Relaxed point defects in CsScSeS (R3m)

Each is one defect in a periodic cell, named by the atoms that it adds and removes. Nearby atoms may have rearranged, and its site needn't be the most stable one. Unless it was free, the lattice is the bulk crystal's, which may come from another functional.

One S vacancy (Cs12S11Sc12Se12, charge +2), relaxed in r2SCAN+rVV10:
47
Lattice="-7.8622 2.2696 -8.0863 -1.9655 -7.9437 -8.0863 -9.8277 1.1348 8.0863" pbc="T T T"
Cs -9.824 -5.669 -16.158
Se -11.706 -4.584 -13.372
Sc -9.818 -3.088 -12.157
S -5.926 -5.706 -10.659
S -11.744 -2.263 -10.659
S -7.906 -2.278 -10.66
Cs -3.948 -4.57 -8.086
Cs -15.748 -4.517 -8.099
Cs -11.793 -4.53 -8.053
Cs -9.794 -1.095 -8.073
Cs -5.934 -1.127 -8.088
Cs -7.859 -4.543 -8.046
Se -11.926 -0.071 -5.497
Se -7.846 -6.811 -5.43
Se -13.776 -3.415 -5.43
Se -9.827 -3.381 -5.43
Se -5.888 -3.393 -5.421
Se -17.774 -3.453 -5.291
Se -7.861 0.109 -5.284
Sc -10.112 0.975 -4.074
Sc -5.614 0.986 -4.074
Sc -13.7 -5.666 -3.898
Sc -9.801 -5.653 -3.933
Sc -5.891 -5.672 -3.923
Sc -15.736 -2.276 -3.903
Sc -11.833 -2.323 -3.904
Sc -7.861 -2.257 -3.925
Sc -3.932 -2.263 -3.889
Sc -13.831 1.133 -3.907
S -11.784 -4.542 -2.565
S -7.852 -4.529 -2.592
S -13.789 -1.148 -2.57
S -9.84 -1.106 -2.589
S -5.874 -1.088 -2.569
S -1.951 -1.126 -2.581
S -11.781 2.25 -2.588
S -15.724 2.285 -2.564
Cs -5.92 -3.418 -0.055
Cs -11.792 0.003 -0.089
Cs -9.824 -3.432 -0.013
Cs -7.851 -0.018 0.041
Cs -3.879 0.012 0.014
Se -11.79 -2.136 2.585
Se -13.641 1.078 2.576
Se -7.887 -2.278 2.657
Se -9.819 1.148 2.652
Sc -9.793 -1.076 4.186

One Se vacancy (Cs12S12Sc12Se11, charge +2), loosely relaxed in r2SCAN+rVV10:
47
Lattice="-7.8622 2.2696 -8.0863 -1.9655 -7.9437 -8.0863 -9.8277 1.1348 8.0863" pbc="T T T"
Sc -10.04 -3.296 -11.848
S -5.97 -5.636 -10.768
S -7.866 -2.355 -10.771
S -9.756 -5.636 -10.749
S -11.859 -2.23 -10.608
Cs -15.735 -4.537 -8.15
Cs -11.789 -4.562 -8.072
Cs -3.97 -4.556 -8.099
Cs -7.866 -4.544 -8.112
Cs -5.926 -1.162 -8.097
Cs -9.793 -1.133 -8.078
Cs -13.759 -1.135 -8.036
Se -9.834 -3.413 -5.45
Se -7.873 -6.809 -5.445
Se -3.873 -6.773 -5.42
Se -13.81 -3.382 -5.418
Se -5.905 -3.412 -5.437
Se -15.734 -0.061 -5.415
Se -11.767 0.014 -5.43
Se -7.806 0.04 -5.417
Sc -13.767 -5.67 -3.931
Sc -9.857 -5.69 -3.926
Sc -5.952 -5.673 -3.937
Sc -11.732 -2.265 -3.937
Sc -7.889 -2.323 -3.941
Sc -3.937 -2.261 -3.946
Sc -13.725 1.181 -3.937
Sc -9.812 1.153 -3.932
Sc -15.506 -2.147 -3.77
Sc -5.901 0.892 -3.761
S -7.879 -4.553 -2.578
S -11.811 -4.536 -2.585
S -9.806 -1.127 -2.586
S -1.977 -1.146 -2.593
S -15.727 2.255 -2.585
S -11.785 2.281 -2.581
S -5.903 -1.214 -2.515
S -13.678 -1.09 -2.529
Cs -11.785 -6.795 -0.069
Cs -9.832 -3.41 -0.071
Cs -11.785 0.008 0.034
Cs -7.874 0.009 0.018
Cs -3.906 0.025 0.008
Se -11.799 -2.337 2.663
Se -9.845 1.127 2.658
Se -13.817 1.168 2.653
Sc -9.827 -1.143 4.158

One Cs vacancy (Cs11S12Sc12Se12, charge -1), relaxed in r2SCAN+rVV10:
47
Lattice="-7.8622 2.2696 -8.0863 -1.9655 -7.9437 -8.0863 -9.8277 1.1348 8.0863" pbc="T T T"
Se -11.758 -4.558 -13.472
Sc -9.815 -3.413 -11.981
S -5.88 -5.685 -10.656
S -9.835 -5.682 -10.608
S -11.783 -2.256 -10.649
S -7.856 -2.255 -10.647
Cs -15.889 -4.537 -8.099
Cs -11.812 -4.51 -8.09
Cs -7.835 -4.53 -8.093
Cs -9.744 -0.992 -8.09
Cs -5.961 -1.026 -8.091
Se -7.838 -6.814 -5.464
Se -9.815 -3.379 -5.463
Se -17.725 -3.432 -5.402
Se -13.786 -3.408 -5.446
Se -5.869 -3.392 -5.439
Se -11.796 -0.007 -5.415
Se -7.86 0.034 -5.394
Sc -13.741 -5.683 -3.932
Sc -9.817 -5.668 -3.945
Sc -5.877 -5.68 -3.927
Sc -15.751 -2.286 -3.922
Sc -11.799 -2.291 -3.921
Sc -7.854 -2.252 -3.929
Sc -3.898 -2.253 -3.918
Sc -13.775 1.137 -3.924
Sc -9.825 1.127 -3.889
Sc -5.902 1.136 -3.896
S -11.787 -4.561 -2.622
S -7.852 -4.535 -2.588
S -13.775 -1.148 -2.571
S -5.872 -1.142 -2.559
S -1.936 -1.122 -2.605
S -15.739 2.28 -2.625
S -11.813 2.269 -2.55
S -9.837 -1.166 -2.547
Cs -9.905 -3.557 -0.008
Cs -13.687 -3.52 -0.006
Cs -5.895 -3.41 -0.008
Cs -11.82 -0.021 -0.003
Cs -7.84 -0.039 -0.004
Cs -3.761 -0.011 0
Se -7.877 -2.29 2.639
Se -9.813 1.138 2.617
Se -11.793 -2.289 2.652
Se -13.772 1.144 2.656
Sc -9.829 -1.122 4.154

One Sc vacancy (Cs12S12Sc11Se12, charge -3), loosely relaxed in r2SCAN+rVV10:
47
Lattice="-7.8622 2.2696 -8.0863 -1.9655 -7.9437 -8.0863 -9.8277 1.1348 8.0863" pbc="T T T"
Se -11.752 -4.544 -13.508
Sc -9.819 -3.402 -12.007
S -5.94 -5.667 -10.662
S -11.735 -2.268 -10.658
S -7.876 -2.315 -10.661
S -9.831 -5.681 -10.637
Cs -15.768 -4.527 -8.203
Cs -4.035 -4.529 -8.079
Cs -5.93 -1.232 -8.076
Cs -13.632 -1.067 -8.061
Cs -9.778 -1.079 -8.091
Cs -7.917 -4.575 -8.003
Cs -11.772 -4.548 -8.019
Se -7.777 -6.854 -5.456
Se -17.686 -3.405 -5.463
Se -13.787 -3.402 -5.475
Se -9.816 -3.316 -5.452
Se -5.894 -3.403 -5.402
Se -11.775 0.006 -5.387
Se -7.846 0.034 -5.421
Sc -13.676 -5.666 -3.948
Sc -5.982 -5.684 -3.906
Sc -15.736 -2.28 -3.917
Sc -11.759 -2.344 -3.925
Sc -7.908 -2.34 -3.901
Sc -3.917 -2.262 -3.924
Sc -9.823 1.136 -3.919
Sc -5.889 1.137 -3.923
Sc -13.805 1.19 -3.924
S -13.782 -1.154 -2.618
S -5.86 -1.092 -2.568
S -1.959 -1.138 -2.587
S -11.993 -4.447 -2.501
S -7.642 -4.417 -2.46
S -9.818 -1.118 -2.532
S -15.742 2.04 -2.505
S -11.774 2.262 -2.533
Cs -11.735 -6.78 -0.121
Cs -9.836 -3.455 -0.114
Cs -11.877 -0.054 -0.031
Cs -3.849 0.003 -0.002
Cs -7.853 0.014 0.066
Se -11.81 -2.309 2.634
Se -7.873 -2.299 2.608
Se -13.797 1.141 2.636
Se -9.927 1.073 2.602
Sc -9.778 -1.079 4.138

One Sc vacancy (Cs12S12Sc11Se12, charge -2, atomic moments summing to 0.6 μB), relaxed in r2SCAN+rVV10:
47
Lattice="-7.8622 2.2696 -8.0863 -1.9655 -7.9437 -8.0863 -9.8277 1.1348 8.0863" pbc="T T T"
Se -11.767 -4.554 -13.508
Sc -9.814 -3.402 -12.018
S -5.94 -5.67 -10.667
S -11.733 -2.268 -10.661
S -7.877 -2.314 -10.665
S -9.829 -5.68 -10.641
Cs -15.76 -4.524 -8.19
Cs -4.029 -4.53 -8.065
Cs -5.928 -1.227 -8.066
Cs -13.652 -1.073 -8.066
Cs -9.775 -1.069 -8.149
Cs -7.912 -4.573 -8.028
Cs -11.79 -4.544 -8.031
Se -17.696 -3.413 -5.47
Se -13.79 -3.391 -5.463
Se -7.732 -6.902 -5.448
Se -5.904 -3.413 -5.406
Se -9.841 -3.256 -5.443
Se -11.759 0.012 -5.416
Se -7.859 0.019 -5.42
Sc -13.684 -5.661 -3.953
Sc -5.93 -5.655 -3.858
Sc -15.76 -2.292 -3.923
Sc -11.825 -2.336 -3.865
Sc -7.858 -2.316 -3.861
Sc -3.916 -2.256 -3.941
Sc -13.83 1.135 -3.87
Sc -9.809 1.14 -3.894
Sc -5.887 1.141 -3.932
S -13.796 -1.16 -2.593
S -5.864 -1.092 -2.57
S -1.958 -1.137 -2.606
S -11.987 -4.439 -2.509
S -7.671 -4.437 -2.492
S -9.825 -1.125 -2.536
S -15.732 2.047 -2.514
S -11.777 2.255 -2.539
Cs -11.733 -6.783 -0.121
Cs -9.829 -3.452 -0.1
Cs -3.837 0 -0.061
Cs -11.869 -0.049 -0.015
Cs -7.861 -0.001 0.055
Se -11.809 -2.302 2.634
Se -7.864 -2.305 2.619
Se -13.794 1.142 2.633
Se -9.894 1.096 2.612
Sc -9.777 -1.083 4.128

One interstitial S atom (Cs12S13Sc12Se12, charge -2), relaxed in r2SCAN+rVV10:
49
Lattice="-7.8622 2.2696 -8.0863 -1.9655 -7.9437 -8.0863 -9.8277 1.1348 8.0863" pbc="T T T"
Sc -9.829 -3.425 -12.05
S -11.799 -2.587 -10.777
S -9.829 -5.668 -10.67
S -5.889 -5.604 -10.704
S -7.812 -2.287 -10.703
Cs -15.723 -4.613 -8.083
Cs -7.872 -4.553 -8.096
Cs -11.796 -4.45 -8.104
Cs -9.465 -1.357 -8
Cs -14.143 -1.327 -8.007
Se -3.911 -6.852 -5.482
Se -17.668 -3.388 -5.501
Se -11.8 0.002 -5.459
Se -7.877 0.059 -5.463
Se -7.914 -6.826 -5.416
Se -13.74 -3.401 -5.418
Se -9.863 -3.437 -5.399
Se -5.882 -3.39 -5.375
Sc -5.892 -5.7 -3.957
Sc -5.907 1.148 -3.952
Sc -13.731 -5.67 -3.95
Sc -9.837 -5.679 -3.895
Sc -15.725 -2.257 -3.936
Sc -11.794 -2.232 -3.93
Sc -7.873 -2.245 -3.945
Sc -13.732 1.124 -3.93
Sc -9.852 1.13 -3.946
Sc -3.925 -2.276 -3.494
S -6.152 -0.982 -2.662
S -7.907 -4.564 -2.599
S -11.794 -4.5 -2.561
S -13.762 -1.132 -2.557
S -9.852 -1.123 -2.567
S -1.698 -0.965 -2.647
S -11.797 2.246 -2.563
S -15.697 2.254 -2.557
S -3.923 -2.318 -1.077
Cs -13.737 -3.355 0.025
Cs -9.902 -3.362 0.004
Cs -15.663 -0.004 0.028
Cs -11.786 0.008 0.032
Cs -7.824 -0.022 -0.023
Cs -0.023 -0.013 -0.029
Cs -3.957 0.383 0.041
Se -9.779 1.175 2.577
Se -11.835 -2.231 2.726
Se -7.864 -2.231 2.673
Se -13.751 1.091 2.727
Sc -9.824 -1.104 4.143

One interstitial S atom (Cs12S13Sc12Se12, charge -1, atomic moments summing to 0.6 μB), loosely relaxed in r2SCAN+rVV10:
49
Lattice="-7.8622 2.2696 -8.0863 -1.9655 -7.9437 -8.0863 -9.8277 1.1348 8.0863" pbc="T T T"
Sc -9.732 -3.452 -12.106
S -11.801 -2.664 -10.969
S -9.821 -5.633 -10.664
S -7.861 -2.27 -10.666
S -5.877 -5.623 -10.632
Cs -15.676 -4.564 -8.099
Cs -7.841 -4.587 -8.089
Cs -11.788 -4.29 -8.131
Cs -3.954 -4.533 -8.049
Cs -9.375 -1.212 -7.869
Se -3.949 -6.859 -5.527
Se -7.934 -6.847 -5.469
Se -17.601 -3.375 -5.499
Se -13.756 -3.367 -5.39
Se -9.826 -3.402 -5.382
Se -5.916 -3.355 -5.405
Se -11.801 -0.017 -5.438
Se -7.808 0.093 -5.376
Sc -6.001 -5.726 -4.021
Sc -13.739 -5.636 -3.914
Sc -9.84 -5.644 -3.892
Sc -15.72 -2.238 -3.873
Sc -11.786 -2.24 -3.91
Sc -7.851 -2.221 -3.891
Sc -13.753 1.137 -3.907
Sc -9.834 1.175 -3.944
Sc -5.867 1.179 -3.895
Sc -3.935 -2.272 -3.742
S -7.868 -4.546 -2.579
S -9.838 -1.095 -2.574
S -6.043 -0.975 -2.583
S -1.83 -0.963 -2.577
S -11.808 2.264 -2.579
S -11.781 -4.491 -2.544
S -13.75 -1.116 -2.542
S -15.712 2.301 -2.537
S -3.941 -3.091 -1.439
Cs -3.963 -0.086 -0.057
Cs -11.766 -6.772 -0.007
Cs -9.93 -3.334 -0.006
Cs -15.624 0.023 0.025
Cs -11.776 0.055 0.029
Cs -7.921 0.066 -0.027
Cs -6.371 -3.432 0.223
Se -9.812 1.215 2.633
Se -11.809 -2.207 2.697
Se -13.745 1.144 2.715
Se -7.926 -2.185 2.759
Sc -9.856 -1.058 4.208

One interstitial Se atom (Cs12S12Sc12Se13, charge -2), loosely relaxed in r2SCAN+rVV10:
49
Lattice="-7.8622 2.2696 -8.0863 -1.9655 -7.9437 -8.0863 -9.8277 1.1348 8.0863" pbc="T T T"
Sc -9.826 -3.431 -12.063
S -11.802 -2.567 -10.832
S -9.828 -5.662 -10.661
S -5.89 -5.596 -10.708
S -7.818 -2.287 -10.71
Cs -15.734 -4.633 -8.089
Cs -7.882 -4.58 -8.107
Cs -11.797 -4.354 -8.118
Cs -14.26 -1.36 -7.977
Cs -9.335 -1.395 -7.938
Se -3.908 -6.858 -5.494
Se -17.667 -3.387 -5.516
Se -7.923 -6.827 -5.411
Se -13.742 -3.396 -5.414
Se -9.854 -3.441 -5.379
Se -5.892 -3.388 -5.4
Se -11.8 -0.002 -5.425
Se -7.859 0.064 -5.437
Sc -13.732 -5.663 -3.955
Sc -5.901 -5.7 -3.972
Sc -9.85 -5.685 -3.89
Sc -15.731 -2.252 -3.935
Sc -11.791 -2.235 -3.924
Sc -7.859 -2.249 -3.931
Sc -13.729 1.126 -3.927
Sc -9.85 1.137 -3.943
Sc -5.898 1.156 -3.948
Sc -3.925 -2.286 -3.525
S -6.11 -0.989 -2.663
S -1.737 -0.974 -2.67
S -7.913 -4.574 -2.608
S -13.758 -1.129 -2.557
S -9.842 -1.124 -2.565
S -11.794 2.26 -2.561
S -11.803 -4.512 -2.55
S -15.711 2.256 -2.548
Se -3.9 -2.391 -0.931
Cs -9.946 -3.365 0
Cs -13.733 -3.345 0.022
Cs -15.618 0.004 0.025
Cs -11.762 0.032 0.024
Cs -7.803 -0.034 -0.03
Cs -0.066 -0.047 -0.038
Cs -3.959 0.431 0.048
Se -9.78 1.188 2.563
Se -11.838 -2.224 2.715
Se -7.874 -2.219 2.684
Se -13.749 1.09 2.722
Sc -9.829 -1.095 4.141

One interstitial Se atom (Cs12S12Sc12Se13, charge -1, atomic moments summing to 0.6 μB), loosely relaxed in r2SCAN+rVV10:
49
Lattice="-7.8622 2.2696 -8.0863 -1.9655 -7.9437 -8.0863 -9.8277 1.1348 8.0863" pbc="T T T"
Sc -9.71 -3.45 -12.119
S -11.824 -2.653 -11.08
S -9.814 -5.62 -10.668
S -7.861 -2.278 -10.671
S -5.873 -5.609 -10.629
Cs -11.787 -4.266 -8.168
Cs -15.674 -4.57 -8.1
Cs -7.838 -4.622 -8.093
Cs -3.96 -4.532 -8.04
Cs -9.219 -1.275 -7.788
Se -7.96 -6.862 -5.47
Se -3.948 -6.87 -5.531
Se -17.592 -3.376 -5.502
Se -13.748 -3.367 -5.393
Se -9.837 -3.423 -5.36
Se -5.949 -3.34 -5.425
Se -11.801 -0.013 -5.445
Se -7.788 0.12 -5.342
Sc -6.043 -5.729 -4.046
Sc -9.863 -5.656 -3.879
Sc -13.745 -5.633 -3.916
Sc -15.71 -2.232 -3.875
Sc -11.787 -2.233 -3.914
Sc -7.857 -2.216 -3.88
Sc -13.755 1.126 -3.906
Sc -9.84 1.177 -3.948
Sc -5.849 1.177 -3.88
Sc -3.939 -2.275 -3.752
S -7.874 -4.551 -2.586
S -9.841 -1.093 -2.567
S -6.031 -0.991 -2.575
S -1.842 -0.954 -2.583
S -11.818 2.275 -2.589
S -11.795 -4.49 -2.541
S -13.745 -1.119 -2.536
S -15.716 2.297 -2.525
Se -3.865 -3.13 -1.306
Cs -11.783 -6.796 -0.005
Cs -9.961 -3.331 -0.008
Cs -15.57 0.042 0.02
Cs -3.974 -0.046 -0.039
Cs -11.761 0.075 0.025
Cs -7.933 0.061 -0.033
Cs -6.454 -3.427 0.241
Se -9.82 1.222 2.631
Se -11.804 -2.191 2.69
Se -13.743 1.139 2.713
Se -7.941 -2.172 2.772
Sc -9.865 -1.047 4.219

One interstitial Cs atom (Cs13S12Sc12Se12, charge +1), loosely relaxed in r2SCAN+rVV10:
49
Lattice="-7.8622 2.2696 -8.0863 -1.9655 -7.9437 -8.0863 -9.8277 1.1348 8.0863" pbc="T T T"
Se -11.794 -4.572 -13.46
Sc -9.823 -3.398 -11.995
S -5.83 -5.756 -10.793
S -7.898 -2.175 -10.791
S -9.823 -5.672 -10.651
S -11.758 -2.243 -10.675
Cs -6.273 -3.63 -8.705
Cs -12.058 -4.438 -8.167
Cs -15.681 -4.408 -8.094
Cs -9.764 -1.185 -8.089
Cs -8.8 -5.073 -7.608
Se -17.734 -3.426 -5.492
Se -13.724 -3.361 -5.424
Se -5.883 -3.398 -5.434
Se -11.783 0.003 -5.391
Se -7.894 0.015 -5.372
Se -7.811 -6.909 -5.29
Se -9.891 -3.299 -5.29
Sc -15.733 -2.27 -4.083
Sc -13.667 -5.675 -3.947
Sc -5.864 -5.668 -3.902
Sc -7.838 -2.249 -3.903
Sc -3.885 -2.24 -3.928
Sc -9.848 1.127 -3.859
Sc -5.886 1.14 -3.913
Sc -9.793 -5.65 -3.831
Sc -11.824 -2.225 -3.831
Sc -13.73 1.085 -3.836
S -11.749 -4.554 -2.55
S -7.794 -4.504 -2.554
S -5.854 -1.114 -2.59
S -1.929 -1.112 -2.582
S -15.715 2.313 -2.554
S -13.815 -1.167 -2.493
S -9.846 -1.135 -2.527
S -11.803 2.253 -2.523
Cs -7.908 -0.276 -0.089
Cs -9.688 -3.426 -0.006
Cs -5.78 -3.331 0.004
Cs -0.078 -0.054 -0.034
Cs -11.786 0.002 0.018
Cs -3.945 0.084 0.001
Cs -13.199 -3.613 0.222
Cs -15.616 0.574 0.216
Se -9.702 1.207 2.587
Se -7.808 -2.253 2.661
Se -11.725 -2.199 2.685
Se -13.664 1.168 2.682
Sc -9.784 -1.055 4.139

One interstitial Sc atom (Cs12S12Sc13Se12, charge +3), loosely relaxed in r2SCAN+rVV10:
49
Lattice="-7.8622 2.2696 -8.0863 -1.9655 -7.9437 -8.0863 -9.8277 1.1348 8.0863" pbc="T T T"
Sc -9.845 -3.531 -11.954
S -9.867 -5.699 -10.62
S -5.935 -5.648 -10.614
S -11.804 -2.328 -10.624
S -7.856 -2.321 -10.614
Cs -7.895 -4.562 -8.051
Cs -15.707 -4.496 -8.09
Cs -11.816 -4.529 -8.081
Cs -3.958 -4.521 -8.077
Cs -5.901 -1.174 -8.078
Cs -13.759 -1.137 -8.063
Cs -9.819 -1.118 -8.09
Se -11.787 0.003 -5.455
Se -7.863 -6.812 -5.427
Se -3.92 -6.803 -5.427
Se -17.715 -3.421 -5.403
Se -13.76 -3.372 -5.415
Se -9.829 -3.406 -5.424
Se -5.937 -3.428 -5.419
Se -15.691 -0.018 -5.417
Se -7.857 0.009 -5.425
Sc -9.839 1.131 -3.966
Sc -5.912 -5.732 -3.928
Sc -9.687 -5.598 -3.862
Sc -15.738 -2.28 -3.902
Sc -7.919 -2.255 -3.926
Sc -11.758 -2.217 -3.934
Sc -13.692 1.138 -3.935
Sc -6.016 1.178 -3.867
Sc -13.734 -5.308 -3.723
Sc -4.259 -2.455 -3.742
S -1.961 -1.135 -2.789
S -7.825 -4.522 -2.557
S -13.765 -1.141 -2.61
S -9.818 -1.126 -2.596
S -11.779 2.276 -2.594
S -11.736 -4.482 -2.527
S -5.956 -1.12 -2.533
S -15.644 2.284 -2.528
Cs -11.796 0.007 -0.321
Cs -9.78 -3.407 -0.004
Cs -7.859 -0.024 0.006
Cs -3.905 -0.007 -0.002
Cs -0.005 -0.007 -0.005
Se -11.785 -2.421 2.644
Se -13.888 1.215 2.639
Se -9.69 1.211 2.67
Sc -11.793 -0.002 2.872
Sc -9.496 -1.305 4.358

One interstitial Sc atom (Cs12S12Sc13Se12, charge +2, atomic moments summing to 0.7 μB), relaxed in r2SCAN+rVV10:
49
Lattice="-7.8622 2.2696 -8.0863 -1.9655 -7.9437 -8.0863 -9.8277 1.1348 8.0863" pbc="T T T"
Cs -9.821 -5.673 -16.162
Sc -9.853 -3.531 -11.954
S -9.875 -5.703 -10.599
S -5.931 -5.654 -10.62
S -11.794 -2.346 -10.615
S -7.857 -2.32 -10.623
Cs -15.702 -4.48 -8.093
Cs -11.807 -4.53 -8.081
Cs -3.963 -4.528 -8.069
Cs -5.905 -1.17 -8.071
Cs -13.754 -1.137 -8.083
Cs -9.82 -1.118 -8.096
Cs -7.895 -4.564 -8.048
Se -7.858 -6.816 -5.42
Se -3.933 -6.818 -5.438
Se -17.696 -3.41 -5.394
Se -13.754 -3.368 -5.421
Se -9.832 -3.399 -5.419
Se -5.947 -3.428 -5.432
Se -15.684 -0.021 -5.42
Se -11.785 0.006 -5.444
Se -7.872 0.006 -5.435
Sc -9.826 1.137 -3.955
Sc -5.888 -5.698 -3.925
Sc -9.704 -5.609 -3.875
Sc -15.73 -2.279 -3.9
Sc -7.885 -2.252 -3.923
Sc -11.764 -2.224 -3.927
Sc -13.708 1.136 -3.925
Sc -6.017 1.172 -3.866
Sc -4.196 -2.399 -3.754
Sc -13.724 -5.344 -3.739
S -1.949 -1.135 -2.756
S -7.826 -4.524 -2.569
S -13.767 -1.143 -2.595
S -9.822 -1.131 -2.596
S -11.784 2.277 -2.598
S -11.735 -4.483 -2.52
S -5.981 -1.094 -2.516
S -15.64 2.293 -2.518
Cs -11.8 0.005 -0.352
Cs -9.756 -3.426 -0.016
Cs -7.876 -0.015 0.016
Cs -3.908 -0.006 -0.01
Se -11.735 -2.488 2.629
Se -13.922 1.266 2.638
Se -9.723 1.207 2.684
Sc -11.86 -0.053 2.861
Sc -9.523 -1.275 4.346

S in place of one Cs atom (Cs11S13Sc12Se12, charge +1), loosely relaxed in r2SCAN+rVV10:
48
Lattice="-7.8622 2.2696 -8.0863 -1.9655 -7.9437 -8.0863 -9.8277 1.1348 8.0863" pbc="T T T"
S -9.821 -4.837 -14.9
Se -11.626 -4.745 -13.58
Sc -9.819 -3.336 -11.889
S -5.98 -5.614 -10.818
S -9.831 -5.707 -10.668
S -11.796 -2.292 -10.689
S -7.836 -2.271 -10.703
Cs -15.828 -4.597 -8.18
Cs -11.81 -4.529 -8.118
Cs -7.852 -4.52 -8.14
Cs -13.732 -1.15 -8.079
Cs -9.741 -0.976 -8.118
Se -7.795 -6.773 -5.494
Se -17.839 -3.626 -5.481
Se -13.843 -3.392 -5.477
Se -9.833 -3.412 -5.493
Se -5.88 -3.43 -5.468
Se -7.859 -0.075 -5.371
Se -11.769 -0.018 -5.445
Sc -13.774 -5.686 -3.976
Sc -9.897 -5.695 -3.973
Sc -11.785 -2.332 -3.977
Sc -3.89 -2.277 -3.956
Sc -13.729 1.194 -3.994
Sc -6.043 -5.547 -3.868
Sc -7.88 -2.321 -3.949
Sc -15.564 -2.122 -3.858
Sc -9.795 0.948 -3.849
Sc -5.929 0.947 -3.844
S -11.819 -4.57 -2.652
S -1.951 -1.124 -2.652
S -15.718 2.276 -2.668
S -11.717 2.327 -2.708
S -7.898 -4.56 -2.574
S -9.843 -1.237 -2.556
S -5.883 -1.228 -2.557
S -13.719 -1.086 -2.576
Cs -13.753 -3.471 -0.079
Cs -3.806 0.026 -0.114
Cs -9.852 -3.501 -0.032
Cs -11.809 -0.004 -0.014
Cs -7.836 -0.028 -0.008
Cs -15.821 0.137 -0.024
Se -11.788 -2.352 2.644
Se -7.856 -2.284 2.622
Se -13.792 1.099 2.631
Se -9.841 1.129 2.583
Sc -9.822 -1.101 4.133

S in place of one Cs atom (Cs11S13Sc12Se12, charge -1), loosely relaxed in r2SCAN+rVV10:
48
Lattice="-7.8622 2.2696 -8.0863 -1.9655 -7.9437 -8.0863 -9.8277 1.1348 8.0863" pbc="T T T"
Se -11.789 -4.489 -13.417
Sc -9.826 -3.371 -11.956
S -11.821 -2.206 -10.662
S -7.845 -2.234 -10.663
S -9.841 -5.651 -10.606
S -5.845 -5.658 -10.643
Cs -16.105 -4.574 -8.086
Cs -7.822 -4.557 -8.113
Cs -11.861 -4.487 -8.109
Cs -9.802 -1.167 -8.129
S -7.847 1.334 -7.491
Se -7.815 -6.819 -5.494
Se -13.794 -3.39 -5.488
Se -9.803 -3.401 -5.481
Se -5.895 -3.4 -5.458
Se -7.86 0.306 -5.506
Se -11.783 0.016 -5.431
Se -17.703 -3.355 -5.326
Sc -13.741 -5.675 -3.965
Sc -9.838 -5.712 -3.986
Sc -11.797 -2.282 -3.963
Sc -3.915 -2.225 -3.951
Sc -13.789 1.142 -3.964
Sc -5.891 -5.666 -3.922
Sc -7.859 -2.395 -3.923
Sc -15.719 -2.246 -3.926
Sc -9.911 1.23 -3.86
Sc -5.821 1.231 -3.869
S -11.78 -4.556 -2.667
S -9.778 -1.127 -2.65
S -5.943 -1.102 -2.655
S -1.955 -1.131 -2.683
S -7.881 -4.533 -2.584
S -13.729 -1.139 -2.602
S -11.866 2.305 -2.535
Cs -13.661 -3.555 -0.015
Cs -9.938 -3.563 -0.013
Cs -5.902 -3.363 -0.026
Cs -15.704 -0.044 -0.044
Cs -11.807 -0.015 -0.03
Cs -7.811 -0.034 -0.041
Cs -3.56 -0.044 -0.001
Se -11.812 -2.269 2.628
Se -7.877 -2.287 2.605
Se -9.819 1.142 2.58
Se -13.777 1.174 2.628
Sc -9.837 -1.128 4.138
S -7.873 -0.005 5.393

S in place of one Cs atom (Cs11S13Sc12Se12, charge -3), relaxed in r2SCAN+rVV10:
48
Lattice="-7.8622 2.2696 -8.0863 -1.9655 -7.9437 -8.0863 -9.8277 1.1348 8.0863" pbc="T T T"
Se -11.775 -4.557 -13.318
Sc -9.824 -3.401 -11.917
S -5.837 -5.694 -10.633
S -11.78 -2.195 -10.601
S -7.848 -2.207 -10.631
S -9.832 -5.674 -10.509
Cs -16.124 -4.537 -8.103
Cs -11.851 -4.455 -8.091
Cs -7.759 -4.479 -8.102
Cs -9.619 -0.787 -8.096
Se -7.77 -6.804 -5.51
Se -13.843 -3.391 -5.485
Se -5.866 -3.386 -5.459
Se -9.779 -3.324 -5.512
Se -11.764 0.016 -5.431
Se -17.727 -3.424 -5.247
Se -7.875 0.021 -5.23
Sc -13.749 -5.682 -3.988
Sc -9.81 -5.662 -4.03
Sc -11.814 -2.275 -3.963
Sc -3.906 -2.249 -3.952
Sc -13.774 1.12 -3.964
Sc -5.871 -5.662 -3.894
Sc -15.757 -2.285 -3.885
Sc -7.84 -2.254 -3.889
Sc -9.836 1.132 -3.805
Sc -5.901 1.14 -3.83
S -11.778 -4.523 -2.801
S -1.962 -1.133 -2.773
S -7.882 -4.55 -2.586
S -13.774 -1.145 -2.563
S -9.876 -1.207 -2.506
S -5.829 -1.158 -2.516
S -11.881 2.262 -2.51
Cs -10.032 -3.756 -0.012
Cs -13.571 -3.714 -0.009
Cs -5.899 -3.403 -0.007
Cs -11.906 -0.064 0.007
Cs -7.814 -0.091 0
Cs -3.524 -0.003 -0.007
Cs -15.899 0.318 -0.009
Se -9.823 1.137 2.525
Se -11.8 -2.325 2.636
Se -7.895 -2.347 2.595
Se -13.816 1.167 2.636
Sc -9.828 -1.122 4.101
S -7.839 0.009 5.282
S -9.816 1.127 8.07
